Relaxed crystal structures

Li4TiSe4 (Pnma), relaxed in r2SCAN+rVV10:
{"group": "Pnma", "cell": {"a": 14.557, "b": 8.395, "c": 6.419}, "sites": [["Ti", "4c", 0.0849, 0.25, 0.1411], ["Se", "8d", 0.157, 0.0112, 0.2542], ["Se", "4c", 0.9286, 0.25, 0.2592], ["Se", "4c", 0.0851, 0.25, 0.7699], ["Li", "8d", 0.3259, 0.0087, 0.3463], ["Li", "4c", 0.9147, 0.25, 0.8516], ["Li", "4b", 0, 0, 0.5]]}

Li2BaTiSe4 (I-42m), relaxed in r2SCAN+rVV10:
{"group": "I-42m", "cell": {"a": 7.011, "c": 8.429}, "sites": [["Ba", "2a", 0, 0, 0], ["Ti", "2b", 0, 0, 0.5], ["Li", "4d", 0, 0.5, 0.25], ["Se", "8i", 0.1965, 0.1965, 0.336]]}

Na2CdTiSe4 (Pc), relaxed in r2SCAN+rVV10:
{"group": "Pn", "cell": {"a": 9.318, "b": 7.266, "c": 6.852, "beta": 89.96}, "sites": [["Ti", "2a", 0, 0.8202, 0], ["Na", "2a", 0.4943, 0.8231, -0.0278], ["Cd", "2a", 0.2461, 0.316, -0.001], ["Na", "2a", 0.756, 0.3166, -0.0173], ["Se", "2a", 0.9879, 0.8038, 0.3463], ["Se", "2a", 0.5154, 0.8665, 0.3934], ["Se", "2a", 0.2798, 0.3041, 0.3829], ["Se", "2a", 0.7151, 0.3341, 0.3979]]}

Na4TiTeSe3 (Pnma), relaxed in r2SCAN+rVV10:
{"group": "Pnma", "cell": {"a": 16.086, "b": 9.431, "c": 6.836}, "sites": [["Ti", "4c", 0.082, 0.25, 0.1418], ["Se", "8d", 0.1495, 0.0374, 0.2475], ["Se", "4c", 0.9392, 0.25, 0.2507], ["Te", "4c", 0.0874, 0.25, 0.758], ["Na", "8d", 0.321, 0.0246, 0.325], ["Na", "4c", 0.9008, 0.25, 0.815], ["Na", "4b", 0, 0, 0.5]]}

Na4TiTeSe3 (P21), relaxed in r2SCAN+rVV10:
{"group": "P2_1", "cell": {"a": 8.095, "b": 8.102, "c": 7.188, "beta": 99.51}, "sites": [["Ti", "2a", 0.6966, 0, 0.7389], ["Te", "2a", 0.824, 0.2511, 0.9513], ["Se", "2a", 0.6483, 0.7653, 0.9167], ["Se", "2a", 0.8825, 0.9498, 0.512], ["Se", "2a", 0.4327, 0.0821, 0.5689], ["Na", "2a", 0.1049, 0.0997, 0.2672], ["Na", "2a", 0.5152, 0.909, 0.2288], ["Na", "2a", 0.8722, 0.6606, 0.2459], ["Na", "2a", 0.6901, 0.2626, 0.3457]]}

NaLi3TiTeSe3 (Pnma), relaxed in r2SCAN+rVV10:
{"group": "Pnma", "cell": {"a": 14.474, "b": 8.667, "c": 7.071}, "sites": [["Ti", "4c", 0.0873, 0.25, 0.1285], ["Se", "8d", 0.1589, 0.0167, 0.2308], ["Se", "4c", 0.9284, 0.25, 0.2257], ["Te", "4c", 0.0959, 0.25, 0.7592], ["Li", "8d", 0.3198, 0.0225, 0.3682], ["Li", "4c", 0.9099, 0.25, 0.857], ["Na", "4b", 0, 0, 0.5]]}

NaLi3TiTeSe3 (Pnma), no spin, relaxed in r2SCAN+rVV10:
{"group": "Pnma", "cell": {"a": 14.614, "b": 8.7, "c": 7.053}, "sites": [["Ti", "4c", 0.0867, 0.25, 0.1286], ["Se", "8d", 0.1578, 0.0185, 0.2324], ["Te", "4c", 0.9155, 0.25, 0.2488], ["Se", "4c", 0.086, 0.25, 0.7905], ["Li", "8d", 0.3175, -0.0075, 0.3683], ["Li", "4c", 0.9102, 0.25, 0.8516], ["Na", "4b", 0, 0, 0.5]]}

Li3TlTiSe4 (Pnma), relaxed in r2SCAN+rVV10:
{"group": "Pnma", "cell": {"a": 14.066, "b": 8.539, "c": 7.707}, "sites": [["Ti", "4c", 0.0923, 0.25, 0.1025], ["Se", "8d", 0.1679, 0.016, 0.1994], ["Se", "4c", 0.9314, 0.25, 0.2059], ["Se", "4c", 0.0906, 0.25, 0.7937], ["Li", "8d", 0.3231, 0.0124, 0.3627], ["Li", "4c", 0.911, 0.25, 0.8682], ["Tl", "4b", 0, 0, 0.5]]}

NaLi3TiTeSe3 (P212121), relaxed in r2SCAN+rVV10:
{"group": "P2_12_12_1", "cell": {"a": 15.027, "b": 8.524, "c": 6.956}, "sites": [["Ti", "4a", 0.0858, 0.2803, 0.3735], ["Te", "4a", 0.167, 0.0324, 0.4981], ["Se", "4a", 0.1613, 0.5115, 0.4752], ["Se", "4a", 0.9344, 0.2722, 0.487], ["Se", "4a", 0.0837, 0.277, 0.0299], ["Li", "4a", 0.3404, -0.0142, 0.5929], ["Li", "4a", 0.3215, 0.4665, 0.5983], ["Li", "4a", 0.9184, 0.2632, 0.1174], ["Na", "4a", 0.9929, 0.0231, 0.7522]]}

NaLi3TiTeSe3 (P21), relaxed in r2SCAN+rVV10:
{"group": "P2_1", "cell": {"a": 8.233, "b": 8.068, "c": 6.561, "beta": 98.23}, "sites": [["Ti", "2a", 0.7169, 0, 0.749], ["Te", "2a", 0.7982, 0.2697, 0.9573], ["Se", "2a", 0.6888, 0.7814, 0.9841], ["Se", "2a", 0.9217, 0.9392, 0.5413], ["Se", "2a", 0.4555, 0.0393, 0.5398], ["Na", "2a", 0.1038, 0.1022, 0.2562], ["Li", "2a", 0.5197, 0.8238, 0.2725], ["Li", "2a", 0.9347, 0.7022, 0.2635], ["Li", "2a", 0.5842, 0.2464, 0.2688]]}
